Relaxed surfaces of IrCuNi40Te32 (Pm)

Miller indices refer to the conventional cell with roughly a = 15.0 Å, b = 7.5 Å, c = 12.4 Å, beta = 89.4°. A slab's termination, or an adsorbate's site, needn't be the most stable one. Unless it was free, the lattice is the bulk crystal's, which may come from another functional.

A (001) slab (1 Cu, 1 Ir, 40 Ni and 32 Te atoms, net moment 1.1 μB), relaxed in r2SCAN with the first 24 atoms held:
74
Lattice="7.5428 0 0 0 15.0323 0 0 0 24.0775" pbc="T T F"
Te 1.884 10.336 10.647
Te 5.659 10.336 10.647
Ni 3.771 12.217 10.638
Te 1.889 14.057 10.637
Te 5.654 14.057 10.637
Te 1.885 2.813 10.671
Te 5.658 2.813 10.671
Ni 0 4.708 10.686
Ni 3.771 4.706 10.675
Te 1.888 6.561 10.685
Te 5.654 6.561 10.685
Ni 0 12.217 10.666
Ni 1.879 10.146 13.227
Ni 5.663 10.146 13.227
Te 3.771 12.036 13.234
Te 0 0.776 13.313
Te 3.771 0.756 13.303
Ni 1.886 2.636 13.254
Ni 5.657 2.636 13.254
Te 0 4.512 13.278
Te 3.771 4.508 13.268
Te 0 8.325 13.315
Te 3.771 8.324 13.329
Te 0 12.067 13.31
Te 0 12.182 7.144
Te 0 4.675 7.191
Te 3.771 4.674 7.194
Te 3.771 12.179 7.151
Te 0 0.938 7.318
Te 3.771 0.943 7.305
Te 0 8.445 7.324
Te 3.771 8.442 7.309
Ni 1.883 12.211 8.802
Ni 5.66 12.211 8.802
Ni 0 2.844 8.913
Ni 3.771 2.841 8.911
Ni 1.885 4.706 8.852
Ni 5.658 4.706 8.852
Ni 0 6.528 8.902
Ni 3.771 6.531 8.895
Ni 0 10.369 8.896
Ni 3.771 10.359 8.89
Ni 0 14.03 8.865
Ni 3.771 14.036 8.855
Ni 1.889 0.924 8.967
Ni 5.654 0.924 8.967
Ni 1.89 8.432 8.971
Ni 5.653 8.432 8.971
Ni 1.886 12.047 14.948
Ni 5.656 12.047 14.948
Ni 3.771 13.937 14.93
Ni 1.883 4.508 15.023
Ni 5.66 4.508 15.023
Ni 0 6.436 14.985
Ni 3.771 6.422 14.977
Ni 0 13.97 15.024
Ni 1.885 0.781 15.108
Ni 5.658 0.781 15.108
Ni 0 2.629 15.109
Ni 3.771 2.622 15.1
Ni 1.87 8.399 15.123
Ni 5.673 8.399 15.123
Ni 0 10.156 15.136
Ni 3.771 10.154 15.054
Te 1.891 6.413 16.621
Te 5.652 6.413 16.621
Cu 0 12.085 16.645
Ir 3.771 12.075 16.699
Te 1.887 2.697 16.752
Te 5.655 2.697 16.752
Te 1.9 13.968 16.834
Te 5.642 13.968 16.834
Te 1.89 10.186 16.983
Te 5.653 10.186 16.983
